Relaxed structures from a DFT study of interstitial O near the interface of amorphous Al2O3 on amorphous InGaZnO4

They can include metastable forms and reference structures, such as a clean host or a free molecule. Learned potentials proposed many of the starting structures, and made any amorphous part.

A periodic cell (Al52Ga20In20O159Zn20, charge +1, net moment 1 μB), relaxed in HSE06:
271
Lattice="11 0 0 0 11 0 0 0 25.6374" pbc="T T T"
Ga 8.298 3.789 0.299
O 7.601 9.484 0.264
O 0.268 9.92 0.251
Zn 6.939 0.284 0.489
In 2.595 3.962 0.514
Zn 3.595 0.583 0.595
O 5.68 7.26 0.731
Ga 5.689 5.339 1.075
O 8.978 5.36 1.07
In 3.532 7.519 1.143
In 9.426 9.075 1.122
O 5.898 3.271 1.175
In 10.963 6.133 1.162
O 1.378 7.73 1.157
O 3.84 5.413 1.349
O 3.392 9.793 1.445
O 3.086 2.209 1.607
O 9.05 2.681 1.579
Zn 10.967 2.855 1.637
O 0.433 0.937 1.741
Zn 1.522 9.691 1.815
O 5.764 0.379 2.056
O 0.892 4.443 2.215
Ga 5.891 2.118 2.548
O 9.752 7.512 2.57
O 8.917 10.437 2.696
O 6.345 5.62 2.883
Zn 8.456 5.825 2.914
In 4.592 9.994 3.136
Ga 10.48 0.26 3.15
O 4.184 7.858 3.258
Ga 2.934 1.959 3.4
Zn 8.845 2.821 3.493
O 0.579 9.71 3.562
O 1.198 6.675 3.781
O 7.161 1.949 3.872
O 4.656 2.64 3.856
O 3.148 0.236 4.013
Zn 4.95 4.679 3.982
Ga 1.346 4.796 3.984
Ga 10.909 7.946 3.962
O 9.161 4.546 4.218
In 6.068 7.401 4.189
O 6.201 9.484 4.32
O 10.059 1.496 4.398
O 1.729 2.865 4.381
In 7.697 10.953 4.478
O 3.177 5.12 4.635
Zn 2.935 7.111 4.617
O 7.905 6.968 5.004
Zn 1.892 10.221 4.999
Ga 5.705 2.328 5.5
O 6.091 4.166 5.528
Zn 0.071 2.602 5.67
O 0.674 4.626 5.795
O 10.731 7.979 5.784
O 2.648 8.623 5.84
In 8.104 5.012 5.88
O 8.92 10.118 5.919
O 5.091 6.803 5.995
O 6.657 0.904 6.129
In 2.693 3.863 6.312
O 4.104 2.196 6.559
In 8.666 8.191 6.638
Zn 0.095 6.16 6.757
O 1.017 10.586 6.752
In 4.411 8.408 7.011
O 9.75 2.243 7.224
O 1.451 2.395 7.216
Ga 0.967 8.725 7.164
Zn 2.679 0.781 7.31
Zn 5.565 5.303 7.297
O 9.226 6.237 7.34
In 9.993 0.096 7.417
O 4.234 10.419 7.585
O 7.406 4.306 7.722
O 1.498 7.071 7.737
O 6.785 8.753 7.697
O 3.911 4.455 7.927
In 6.35 10.864 7.896
O 10.216 8.911 8.293
Ga 4.397 2.712 8.43
In 8.061 2.485 8.505
O 8.288 0.236 8.694
O 6.035 1.897 8.681
In 0.184 2.896 8.803
Zn 8.393 5.479 8.981
O 4.301 8.133 9.113
O 3.244 1.351 9.233
O 5.947 5.976 9.216
O 2.049 9.493 9.246
O 10.79 0.875 9.414
Zn 2.096 7.431 9.517
Ga 3.855 9.949 9.464
O 9.436 3.831 9.614
In 6.362 8.036 9.645
Ga 9.987 8.016 9.925
O 5.594 10.384 10.045
O 1.592 3.775 10.053
O 8.296 7.144 10.13
Zn 1.327 10.97 10.081
O 4.473 3.398 10.324
Ga 4.628 5.244 10.272
O 0.327 6.91 10.44
Zn 5.911 1.562 10.605
In 9.201 0.26 10.673
O 7.869 1.85 10.737
Ga 2.787 2.51 10.715
O 3.095 6.308 10.776
O 9.806 9.378 11.246
O 1.834 1.119 11.48
In 1.08 5.281 11.49
In 9.086 3.174 11.697
O 3.435 9.336 11.757
O 5.375 5.912 11.921
Ga 4.199 7.498 11.901
Zn 7.521 6.45 11.95
O 5.95 8.381 11.992
Zn 5.187 10.296 12.21
O 5.194 1.212 12.305
O 10.905 3.705 12.289
O 8.062 4.736 12.481
O 10.01 1.034 12.59
O 3.218 3.085 12.617
O 2.898 4.339 12.749
Ga 0.849 1.202 12.993
Ga 9.861 8.892 13.051
O 8.324 7.807 13.217
Ga 2.355 9.15 13.303
O 0.614 8.277 13.367
Zn 4.55 5.144 13.534
O 3.356 7.384 13.508
O 0.724 5.592 13.579
Ga 5.91 2.078 13.709
O 7.787 2.264 13.794
Ga 6.712 8.467 13.822
O 1.521 10.746 13.896
O 5.883 3.874 14.043
Al 0.068 4.033 14.093
Al 7.726 4.14 14.114
O 6.302 10.225 14.059
O 0.947 2.486 14.259
O 9.543 9.966 14.513
Al 0.705 6.977 14.58
In 9.248 1.076 14.76
O 9.427 3.939 14.841
O 7.436 5.644 15.096
O 3.127 9.27 15.084
O 5.77 7.668 15.272
O 5.338 1.495 15.4
O 4.168 5.757 15.403
Al 3.667 7.561 15.351
O 10.229 7.246 15.499
O 1.998 6.799 15.71
Al 1.947 10.456 15.651
Al 6.18 10.96 15.665
O 3.079 3.435 15.804
Al 1.394 2.538 16.03
O 0.686 4.287 15.987
Al 5.843 5.784 15.955
Al 8.69 6.509 16.036
Al 9.87 8.988 15.967
Al 2.459 5.077 16.079
O 7.83 0.324 16.215
O 2.229 1.027 16.29
O 10.492 1.916 16.358
Al 4.606 2.816 16.419
O 8.252 8.269 16.358
O 0.466 9.682 16.372
Al 9.793 3.594 16.654
O 5.752 4.16 16.829
O 5.547 9.787 16.807
Al 6.582 8.293 16.968
O 8.076 2.838 17.227
O 8.933 5.183 17.207
O 3.946 7.706 17.292
O 6.656 6.474 17.433
Al 7.3 4.345 17.661
O 2.727 10.197 17.673
Al 7.911 1.179 17.767
O 2.505 5.247 17.844
Al 4.192 9.348 17.849
O 4.282 1.983 17.922
O 1.516 2.618 18.027
Al 2.626 1.093 18.128
Al 0.977 9.616 18.094
Al 2.734 6.909 18.34
O 10.321 3.546 18.477
O 6.491 0.592 18.641
O 1.38 7.979 18.558
O 10.219 9.135 18.615
O 9.343 0.853 18.742
Al 10.899 1.836 18.689
Al 1.159 4.338 18.656
O 6.793 8.576 18.736
O 0.883 0.252 18.83
O 0.126 5.781 18.895
Al 9.469 5.092 19.227
Al 7.228 6.852 19.181
Al 10.712 7.479 19.298
O 7.49 4.783 19.355
O 8.963 6.874 19.352
Al 5.117 1.567 19.461
O 4.559 9.386 19.629
Al 9.488 10.348 19.668
Al 6.388 10.032 19.804
O 3.334 0.93 19.866
O 3.473 6.776 19.941
O 1.895 4.276 20.345
O 5.986 2.861 20.438
O 5.968 6.446 20.368
O 0.467 1.962 20.454
O 7.999 10.248 20.519
Al 0.984 0.234 20.724
Al 6.161 4.675 20.8
Al 4.85 7.812 20.755
O 2.075 9.788 20.849
O 5.565 0.416 20.868
O 9.8 4.74 20.949
Al 3.754 10.524 20.919
O 0.127 7.511 21.019
Al 2.956 5.521 21.06
O 10.448 10.424 21.096
Al 1.315 3.043 21.491
O 6.201 8.848 21.458
O 4.385 4.636 21.643
Al 6.603 1.726 21.808
Al 0.066 5.824 21.829
Al 1.675 8.207 21.791
O 3.619 8.249 22.029
Al 7.605 9.665 22.135
O 8.277 2.393 22.234
O 1.833 6.309 22.163
O 7.203 4.912 22.305
Al 8.885 4.251 22.394
O 1.008 0.515 22.525
O 2.709 2.5 22.509
O 0.455 4.015 22.653
O 3.857 10.958 22.72
Al 4.149 3.434 22.922
Al 10.617 10.276 22.877
O 6.985 0.146 22.989
O 9.061 9.109 22.992
O 5.634 2.502 23.099
O 9.78 5.986 23.087
Al 2.477 0.889 23.295
O 0.773 8.895 23.288
Al 6.597 5.803 23.716
O 5.045 6.479 23.664
Al 4.135 7.926 23.668
Al 5.342 10.839 23.673
Al 8.731 1.776 23.845
Al 9.279 7.503 23.782
O 10 0.559 24.174
O 9.326 3.581 24.197
O 7.583 7.205 24.227
Al 0.116 3.933 24.343
O 5.361 9.158 24.259
O 4.073 3.534 24.691
O 2.813 8.023 24.79
O 2.141 0.546 24.944
Al 5.728 2.7 24.989
Al 1.04 8.411 25.026
O 5.186 0.877 25.103
O 7.508 1.995 25.131
O 6.701 4.659 25.104
O 1.016 5.127 25.249
O 10.273 7.68 25.246
Al 6.547 8.252 25.228
O 0.563 2.568 25.352
Al 0.445 0.744 25.498

A periodic cell (Al52Ga20In20O159Zn20), relaxed in HSE06:
271
Lattice="11 0 0 0 11 0 0 0 25.6374" pbc="T T T"
Ga 8.295 3.776 0.308
O 7.6 9.488 0.261
O 0.274 9.926 0.266
In 2.598 3.969 0.497
Zn 6.877 0.253 0.565
Zn 3.607 0.543 0.657
O 5.711 7.213 0.662
Ga 5.701 5.328 1.102
O 8.991 5.354 1.066
In 3.583 7.529 1.088
O 1.396 7.715 1.132
In 9.421 9.084 1.13
O 5.901 3.251 1.191
In 10.966 6.145 1.15
O 3.848 5.414 1.313
O 3.372 9.766 1.522
O 3.089 2.224 1.597
O 9.055 2.696 1.608
Zn 10.968 2.885 1.631
O 0.418 0.968 1.743
Zn 1.505 9.65 1.838
O 5.658 0.339 2.114
O 0.908 4.471 2.196
Ga 5.855 2.085 2.561
O 9.727 7.519 2.586
O 8.894 10.485 2.658
O 6.4 5.595 2.898
Zn 8.47 5.788 2.921
Ga 10.462 0.289 3.143
O 4.345 7.744 3.116
In 4.457 9.916 3.329
Ga 2.921 1.991 3.388
Zn 8.832 2.806 3.525
O 0.515 9.717 3.545
O 1.164 6.706 3.766
O 7.158 1.916 3.864
O 4.653 2.652 3.877
O 3.031 0.293 4.02
Zn 5.037 4.666 4.029
Ga 1.39 4.837 3.958
Ga 10.857 7.968 4
O 9.218 4.527 4.241
In 6.095 7.375 4.31
O 6.215 9.435 4.289
O 10.091 1.494 4.445
O 1.73 2.942 4.353
Zn 2.974 7.126 4.364
In 7.65 10.902 4.436
O 3.236 5.158 4.585
Zn 1.788 10.199 5.02
O 7.949 6.946 5.104
O 3.089 8.816 5.274
Ga 5.722 2.301 5.513
Zn 0.092 2.739 5.625
O 6.175 4.121 5.567
O 0.784 4.735 5.81
O 10.774 8.062 5.824
O 8.953 10.111 5.848
In 8.222 4.995 5.95
O 6.585 0.803 6.091
O 5.146 6.814 6.132
In 2.752 3.88 6.274
O 4.111 2.193 6.553
Zn 0.285 6.347 6.665
In 8.745 8.193 6.713
O 1.013 10.612 6.774
In 3.996 8.247 7.037
O 9.709 2.447 7.141
In 9.941 0.337 7.17
O 1.45 2.421 7.152
Zn 2.752 0.809 7.275
Zn 5.629 5.317 7.366
O 9.432 6.209 7.373
O 1.859 7.38 7.56
Ga 0.886 8.964 7.64
O 4.142 10.315 7.653
O 7.466 4.384 7.794
O 7.009 8.768 7.842
O 3.931 4.461 7.906
In 6.302 10.797 7.887
O 10.202 8.841 8.43
O 8.31 0.314 8.547
In 8.044 2.519 8.547
Ga 4.375 2.73 8.461
O 6.014 1.886 8.637
In 0.237 2.957 8.768
Zn 8.602 5.453 9.016
O 4.29 8.078 9.149
O 10.803 0.899 9.213
O 3.19 1.417 9.217
O 5.957 5.951 9.293
O 1.954 9.47 9.251
Zn 2.186 7.287 9.512
In 6.395 7.975 9.644
Ga 3.841 9.854 9.562
O 9.501 3.779 9.677
Zn 1.414 0.155 9.883
Ga 10.014 7.915 10.049
O 5.606 10.376 10.024
O 1.621 3.803 10.055
O 8.35 7.033 10.208
O 4.521 3.381 10.361
Ga 4.706 5.207 10.385
O 0.416 6.791 10.352
In 9.259 0.21 10.502
Zn 5.924 1.518 10.574
O 7.876 1.801 10.678
Ga 2.822 2.576 10.845
O 3.167 6.264 10.815
O 9.756 9.337 11.244
O 1.881 1.068 11.41
In 1.12 5.201 11.598
O 3.46 9.345 11.646
In 9.147 3.018 11.75
Ga 4.244 7.458 11.923
O 5.421 5.875 12.032
Zn 7.595 6.367 12.018
O 5.958 8.372 11.991
Zn 5.225 10.275 12.189
O 5.229 1.179 12.294
O 10.037 0.983 12.375
O 0.018 3.505 12.367
O 8.166 4.646 12.508
O 2.845 2.969 12.703
Ga 0.871 1.337 12.873
O 2.665 4.384 12.937
Ga 9.84 8.964 13.065
Ga 2.34 9.194 13.231
O 8.34 7.807 13.251
O 0.586 8.32 13.354
Zn 4.436 4.894 13.475
O 0.282 5.65 13.528
O 3.303 7.476 13.459
Ga 5.97 1.998 13.705
O 7.853 2.199 13.782
Ga 6.715 8.45 13.824
O 1.54 10.807 13.796
O 5.909 3.801 14.026
Al 0.004 3.997 14.147
Al 7.734 4.09 14.126
O 6.328 10.209 14.073
O 0.495 2.217 14.438
Al 0.609 6.988 14.541
O 9.547 10.026 14.538
In 9.403 1.144 14.802
O 9.374 3.845 14.952
O 7.439 5.634 15.07
O 3.079 9.289 15.074
O 4.142 5.749 15.328
Al 3.607 7.562 15.296
O 5.75 7.65 15.257
O 5.378 1.467 15.409
Al 1.894 10.5 15.543
O 1.961 6.755 15.591
O 10.214 7.3 15.569
Al 6.244 10.948 15.68
O 3.072 3.384 15.785
O 0.74 4.273 15.87
Al 5.815 5.78 15.88
Al 2.47 5.052 16.006
Al 8.669 6.53 16.031
Al 9.837 9.034 16.009
Al 1.351 2.526 16.089
O 7.885 0.359 16.238
O 2.193 1.015 16.3
O 8.202 8.288 16.345
Al 4.605 2.785 16.4
O 0.455 9.738 16.351
O 10.474 1.932 16.644
Al 9.682 3.574 16.759
O 5.718 4.165 16.788
O 5.549 9.78 16.798
Al 6.539 8.265 16.957
O 8.905 5.209 17.221
O 8.011 2.874 17.319
O 3.905 7.713 17.253
O 6.629 6.44 17.413
Al 7.232 4.415 17.667
O 2.738 10.225 17.734
Al 7.895 1.191 17.802
O 2.465 5.263 17.786
Al 4.183 9.351 17.83
O 4.283 1.975 17.918
O 1.535 2.651 18.038
Al 2.622 1.095 18.138
Al 0.991 9.65 18.064
Al 2.708 6.912 18.316
O 10.319 3.601 18.521
O 1.364 8.001 18.526
O 6.471 0.571 18.641
Al 10.869 1.846 18.626
O 10.201 9.162 18.575
Al 1.157 4.357 18.669
O 6.749 8.547 18.728
O 0.86 0.268 18.826
O 9.299 0.882 18.813
O 0.13 5.812 18.918
Al 9.463 5.127 19.239
Al 7.209 6.845 19.188
O 8.95 6.902 19.348
Al 10.705 7.511 19.284
O 7.463 4.824 19.367
Al 5.109 1.566 19.463
O 4.548 9.388 19.625
Al 9.483 10.357 19.67
Al 6.373 10.02 19.799
O 3.329 0.953 19.884
O 3.454 6.775 19.918
O 1.899 4.286 20.346
O 0.46 1.978 20.437
O 5.988 2.861 20.438
O 5.944 6.45 20.378
O 7.991 10.203 20.506
Al 0.968 0.257 20.716
Al 4.832 7.82 20.739
Al 6.149 4.681 20.813
O 2.062 9.807 20.85
O 5.563 0.414 20.87
Al 3.743 10.532 20.919
O 9.774 4.77 20.959
O 0.115 7.538 21.011
Al 2.952 5.532 21.06
O 10.441 10.43 21.098
Al 1.311 3.043 21.482
O 6.182 8.847 21.461
O 4.375 4.629 21.641
Al 6.603 1.721 21.807
Al 0.055 5.841 21.822
Al 1.662 8.226 21.785
O 3.604 8.257 22.011
Al 7.595 9.656 22.131
O 8.273 2.389 22.243
O 1.82 6.324 22.151
O 7.196 4.906 22.315
Al 8.88 4.245 22.403
O 1.003 0.527 22.529
O 2.7 2.503 22.515
O 0.442 4.017 22.639
O 3.855 10.961 22.726
Al 4.149 3.423 22.92
Al 10.611 10.288 22.88
O 6.988 0.145 22.983
O 9.056 9.113 22.991
O 5.629 2.48 23.103
O 9.794 5.994 23.101
Al 2.473 0.89 23.309
O 0.766 8.905 23.29
O 5.04 6.481 23.617
Al 4.147 7.938 23.642
Al 6.588 5.798 23.728
Al 5.345 10.851 23.678
Al 9.284 7.511 23.782
Al 8.719 1.764 23.858
O 10 0.558 24.181
O 9.321 3.577 24.2
O 7.587 7.203 24.206
O 5.372 9.161 24.25
Al 0.112 3.937 24.333
O 4.08 3.528 24.685
O 2.827 8.055 24.767
O 2.156 0.545 24.964
Al 5.73 2.693 25.003
Al 1.046 8.424 25.027
O 5.186 0.865 25.125
O 6.699 4.642 25.108
O 7.507 1.983 25.152
O 1.015 5.133 25.23
Al 6.565 8.252 25.212
O 0.566 2.575 25.343
O 10.267 7.697 25.251
Al 0.456 0.75 25.512

A periodic cell (Al52Ga20In20O159Zn20), relaxed in HSE06:
271
Lattice="11 0 0 0 11 0 0 0 25.6374" pbc="T T T"
O 7.574 9.464 0.211
O 0.252 9.9 0.226
Ga 8.302 3.755 0.304
In 2.578 3.946 0.489
O 5.691 7.198 0.646
Zn 6.905 0.224 0.651
Zn 3.529 0.538 0.651
In 9.398 9.065 1.047
Ga 5.679 5.311 1.071
O 8.972 5.326 1.091
In 10.947 6.125 1.15
In 3.564 7.513 1.062
O 1.378 7.703 1.111
O 5.826 3.216 1.173
O 3.826 5.395 1.278
O 3.045 2.199 1.629
O 9.073 2.68 1.613
Zn 10.983 2.873 1.615
O 3.327 9.803 1.571
O 0.376 0.942 1.722
Zn 1.448 9.636 1.821
O 0.913 4.461 2.185
O 5.803 0.279 2.319
O 9.648 7.529 2.521
O 8.794 10.556 2.477
Ga 5.802 2.099 2.567
O 6.359 5.557 2.862
Zn 8.428 5.795 2.949
Ga 10.357 0.279 3.086
O 4.266 7.689 3.074
Ga 2.834 2.007 3.428
Zn 8.84 2.848 3.519
O 0.399 9.711 3.491
In 4.256 9.864 3.454
O 1.049 6.696 3.715
O 7.152 2.039 3.82
O 4.588 2.649 3.882
Zn 4.981 4.659 3.985
Ga 1.339 4.851 3.974
Ga 10.738 7.965 3.954
O 2.893 0.331 4.113
In 7.363 10.893 4.124
O 9.281 4.535 4.274
Zn 2.865 7.1 4.276
In 5.986 7.314 4.294
O 1.631 2.984 4.368
O 6.011 9.37 4.393
O 10.099 1.443 4.487
O 3.196 5.161 4.575
O 7.867 6.877 5.001
Zn 1.599 10.183 5.037
O 2.949 8.819 5.132
Ga 5.679 2.386 5.512
O 6.147 4.189 5.537
O 8.727 10.057 5.492
Zn 0.115 2.929 5.68
O 10.597 8.089 5.748
O 6.537 0.85 5.935
O 0.839 4.881 5.893
In 8.216 4.983 5.966
O 5.024 6.827 6.13
In 2.772 4.01 6.385
In 9.732 0.528 6.491
O 4.125 2.305 6.607
In 8.62 8.212 6.554
Zn 0.244 6.511 6.721
O 0.772 10.717 6.716
In 3.832 8.286 6.941
O 9.708 2.59 7.048
Zn 2.737 0.916 7.157
O 1.477 2.506 7.202
O 4.109 10.373 7.342
Zn 5.603 5.383 7.393
O 9.357 6.289 7.371
O 1.69 7.666 7.615
In 6.327 10.805 7.67
O 7.401 4.417 7.804
O 7.018 8.793 7.766
Ga 0.769 9.281 7.898
O 3.963 4.478 8.02
O 8.406 0.409 8.155
In 8.061 2.544 8.543
Ga 4.406 2.704 8.587
O 6.063 1.861 8.692
O 10.094 9.047 8.67
In 0.209 3.008 8.81
Zn 8.535 5.501 9.026
O 4.158 8.283 9.03
O 3.331 1.152 9.156
O 5.88 6.104 9.292
O 1.916 9.762 9.316
Ga 3.847 10.168 9.26
O 10.93 1.098 9.575
Zn 2.213 7.579 9.582
In 6.276 8.132 9.611
O 9.419 3.787 9.655
O 5.704 10.324 9.758
O 1.632 3.873 10.032
In 9.345 10.903 9.985
Zn 1.641 0.511 10.117
O 8.282 7.069 10.225
Ga 9.952 7.905 10.178
O 4.487 3.446 10.392
Ga 4.652 5.301 10.379
O 0.445 6.907 10.41
Zn 6.137 1.136 10.586
O 8.08 1.481 10.61
O 3.171 6.431 10.814
Ga 2.848 3.001 11.2
O 9.715 9.373 11.34
In 1.141 5.283 11.6
O 3.304 9.385 11.621
O 2.15 1.394 11.719
In 9.169 2.812 11.786
O 5.401 5.96 12.045
Zn 7.526 6.292 11.986
Ga 4.216 7.535 11.986
O 5.817 8.543 12.031
O 5.24 1.191 12.26
O 10.931 3.645 12.318
O 8.141 4.556 12.394
O 2.828 4.246 12.525
Zn 4.844 10.336 12.591
O 10.129 1.005 12.838
Ga 2.132 9.131 13.019
Ga 0.929 1.268 13.069
O 8.286 7.748 13.232
Ga 9.727 8.962 13.159
O 0.499 8.266 13.348
Zn 4.387 4.809 13.413
O 0.631 5.615 13.643
O 3.255 7.668 13.552
Ga 5.996 2.02 13.682
O 7.849 2.221 13.726
Ga 6.698 8.516 13.764
O 1.635 10.692 13.875
O 5.921 3.83 13.993
O 6.695 10.315 13.998
Al 0.092 3.999 14.106
Al 7.78 4.091 14.054
O 1.036 2.508 14.358
Al 0.684 7.006 14.625
O 4.36 10.129 14.606
O 9.611 9.895 14.719
In 9.215 0.978 14.806
O 9.453 3.866 14.868
O 7.482 5.607 15.041
O 5.761 7.663 15.236
O 4.165 5.737 15.273
Al 3.738 7.533 15.34
O 5.392 1.512 15.38
O 3.381 9.392 15.366
O 10.277 7.226 15.638
Al 1.974 10.506 15.612
Al 6.076 10.867 15.574
O 2.041 6.851 15.701
O 3.115 3.44 15.841
Al 5.857 5.734 15.831
Al 8.7 6.485 16.027
Al 1.443 2.558 16.099
O 0.718 4.3 16.051
Al 2.479 5.09 16.065
O 7.753 0.328 16.223
Al 9.926 8.943 16.214
O 2.273 1.022 16.323
Al 4.638 2.783 16.41
O 8.258 8.208 16.403
O 0.635 9.605 16.357
O 10.54 1.889 16.477
Al 9.789 3.562 16.671
O 5.757 4.145 16.765
O 5.625 9.749 16.876
Al 6.598 8.239 16.976
O 8.933 5.158 17.205
O 8.068 2.829 17.257
O 3.967 7.672 17.31
O 6.641 6.409 17.388
Al 7.283 4.356 17.626
Al 7.864 1.158 17.757
O 2.523 5.247 17.838
O 2.804 10.221 17.804
O 4.323 1.972 17.937
Al 4.241 9.319 17.858
O 1.559 2.602 18.054
Al 1.088 9.608 18.086
Al 2.676 1.089 18.161
Al 2.755 6.891 18.358
O 10.19 9.104 18.417
O 10.335 3.532 18.484
Al 10.882 1.796 18.593
Al 1.163 4.323 18.626
O 1.397 7.968 18.588
O 6.49 0.558 18.691
O 9.316 0.814 18.714
O 0.86 0.216 18.812
O 6.785 8.498 18.76
O 0.131 5.764 18.872
Al 9.471 5.065 19.199
Al 7.221 6.783 19.169
O 7.47 4.77 19.338
O 8.964 6.851 19.331
Al 10.711 7.448 19.252
Al 5.133 1.536 19.485
Al 9.489 10.3 19.596
O 4.581 9.353 19.653
Al 6.397 9.986 19.805
O 3.356 0.933 19.905
O 3.482 6.742 19.959
O 1.879 4.261 20.337
O 0.449 1.926 20.42
O 5.967 6.404 20.381
O 5.995 2.826 20.466
O 8.02 10.182 20.501
Al 0.97 0.212 20.693
Al 6.159 4.64 20.806
Al 4.866 7.783 20.758
O 2.081 9.781 20.837
O 5.576 0.373 20.903
O 9.776 4.721 20.929
Al 3.766 10.498 20.938
O 0.118 7.495 20.98
O 10.461 10.337 21.03
Al 2.954 5.484 21.066
Al 1.288 3.009 21.458
O 6.213 8.806 21.479
O 4.374 4.578 21.651
Al 6.605 1.681 21.819
Al 0.055 5.799 21.793
Al 1.671 8.187 21.759
O 3.613 8.248 22.008
O 1.818 6.291 22.146
Al 7.608 9.639 22.129
O 8.268 2.357 22.245
O 7.195 4.86 22.314
Al 8.886 4.21 22.387
O 0.978 0.476 22.505
O 2.674 2.462 22.498
O 0.422 3.977 22.625
Al 10.607 10.237 22.837
O 3.856 10.944 22.751
Al 4.135 3.359 22.914
O 7.008 0.121 23.012
O 9.069 9.081 22.974
O 5.605 2.395 23.128
O 9.784 5.953 23.066
Al 2.446 0.852 23.288
O 0.768 8.864 23.26
O 5.042 6.468 23.608
Al 4.144 7.926 23.635
Al 6.582 5.763 23.718
Al 5.351 10.848 23.713
Al 9.279 7.468 23.751
Al 8.69 1.721 23.86
O 9.986 0.527 24.159
O 9.308 3.551 24.201
O 7.585 7.168 24.19
O 5.357 9.145 24.243
Al 0.098 3.913 24.32
O 4.053 3.471 24.678
O 2.822 8.049 24.76
O 2.122 0.52 24.944
Al 5.707 2.644 25.023
Al 1.034 8.394 25
O 6.687 4.618 25.111
O 5.187 0.812 25.212
O 7.497 1.962 25.174
O 0.992 5.113 25.219
O 10.265 7.656 25.214
Al 6.547 8.22 25.182
O 0.56 2.552 25.328
Al 0.417 0.728 25.484
